Relaxed structures: Im-3m Na(110) on Pm-3m YAg(110)

6 cells of Na(110) on 4 of YAg(110), with [1-1-1] along [001]; the film is strained by −0.4% and −0.4% in the plane and +0.5% along its normal. The learned potential PET-MAD placed the film on the substrate, for up to three pairs of terminations. DFT then relaxed up to 6 Å on each side of the interface, with the rest of the substrate held and the rest of the film rigid, and the same atoms of each slab alone.

The interface (Ag20Na24Y20), relaxed in r2SCAN+rVV10:
64
Lattice="7.22 0 0 0 10.2106 0 0 0 35.84" pbc="T T F"
Y 0.001 5.102 6.954
Y 3.611 5.102 6.954
Y 0.001 10.208 6.954
Y 3.611 10.208 6.954
Ag 1.804 2.549 7.17
Ag 5.414 2.549 7.17
Ag 1.804 7.654 7.17
Ag 5.414 7.654 7.17
Ag 1.806 5.102 9.427
Ag 5.416 5.102 9.427
Ag 1.806 10.207 9.427
Ag 5.416 10.207 9.427
Y 3.609 2.548 9.534
Y 7.219 2.548 9.534
Y 3.609 7.653 9.534
Y 7.219 7.653 9.534
Y 0 0 12.067
Y 3.61 0 12.067
Ag 1.805 2.553 12.067
Ag 5.415 2.553 12.067
Y 0 5.105 12.067
Y 3.61 5.105 12.067
Ag 1.805 7.658 12.067
Ag 5.415 7.658 12.067
Ag 5.417 0.003 14.596
Y 0.01 2.569 14.568
Y 3.618 2.569 14.568
Y 3.609 7.642 14.571
Y 7.217 7.643 14.572
Ag 1.803 10.208 14.593
Ag 1.806 5.109 14.684
Ag 5.421 5.104 14.685
Y 3.601 0.002 17.047
Y 7.212 0.004 17.049
Ag 1.827 2.567 17.037
Ag 5.432 2.567 17.033
Ag 1.797 7.645 17.041
Ag 5.409 7.644 17.043
Y 0.006 5.103 17.185
Y 3.616 5.105 17.183
Na 0.286 2.092 19.773
Na 3.894 2.097 19.765
Na 3.498 8.091 19.752
Na 7.107 8.091 19.754
Na 1.845 5.099 20.408
Na 5.453 5.099 20.407
Na 1.878 10.194 22.637
Na 5.487 10.196 22.64
Na 3.129 3.345 23.13
Na 6.739 3.347 23.129
Na 0.572 6.846 23.133
Na 4.182 6.845 23.131
Na 0.672 1.704 25.937
Na 4.282 1.704 25.937
Na 1.876 5.108 25.937
Na 5.486 5.108 25.937
Na 3.079 8.511 25.937
Na 6.689 8.511 25.937
Na 1.876 0.007 28.909
Na 5.486 0.007 28.909
Na 3.079 3.41 28.909
Na 6.689 3.41 28.909
Na 0.673 6.814 28.909
Na 4.283 6.814 28.909

The strained slab of Im-3m Na(110) alone (Na24), relaxed in r2SCAN+rVV10:
24
Lattice="7.22 0 0 0 10.2106 0 0 0 22.4" pbc="T T F"
Na 0.701 1.698 6.818
Na 4.294 1.698 6.837
Na 1.867 5.086 6.844
Na 5.474 5.119 6.789
Na 3.064 8.503 6.816
Na 6.679 8.522 6.837
Na 5.5 0.006 9.717
Na 3.075 3.391 9.729
Na 6.689 3.396 9.692
Na 0.672 6.811 9.705
Na 4.28 6.792 9.694
Na 1.894 10.202 9.706
Na 0.675 1.705 12.719
Na 4.285 1.705 12.719
Na 1.879 5.109 12.719
Na 5.489 5.109 12.719
Na 3.082 8.512 12.719
Na 6.692 8.512 12.719
Na 1.879 0.007 15.69
Na 5.489 0.007 15.69
Na 3.082 3.411 15.69
Na 6.692 3.411 15.69
Na 0.675 6.814 15.69
Na 4.285 6.814 15.69
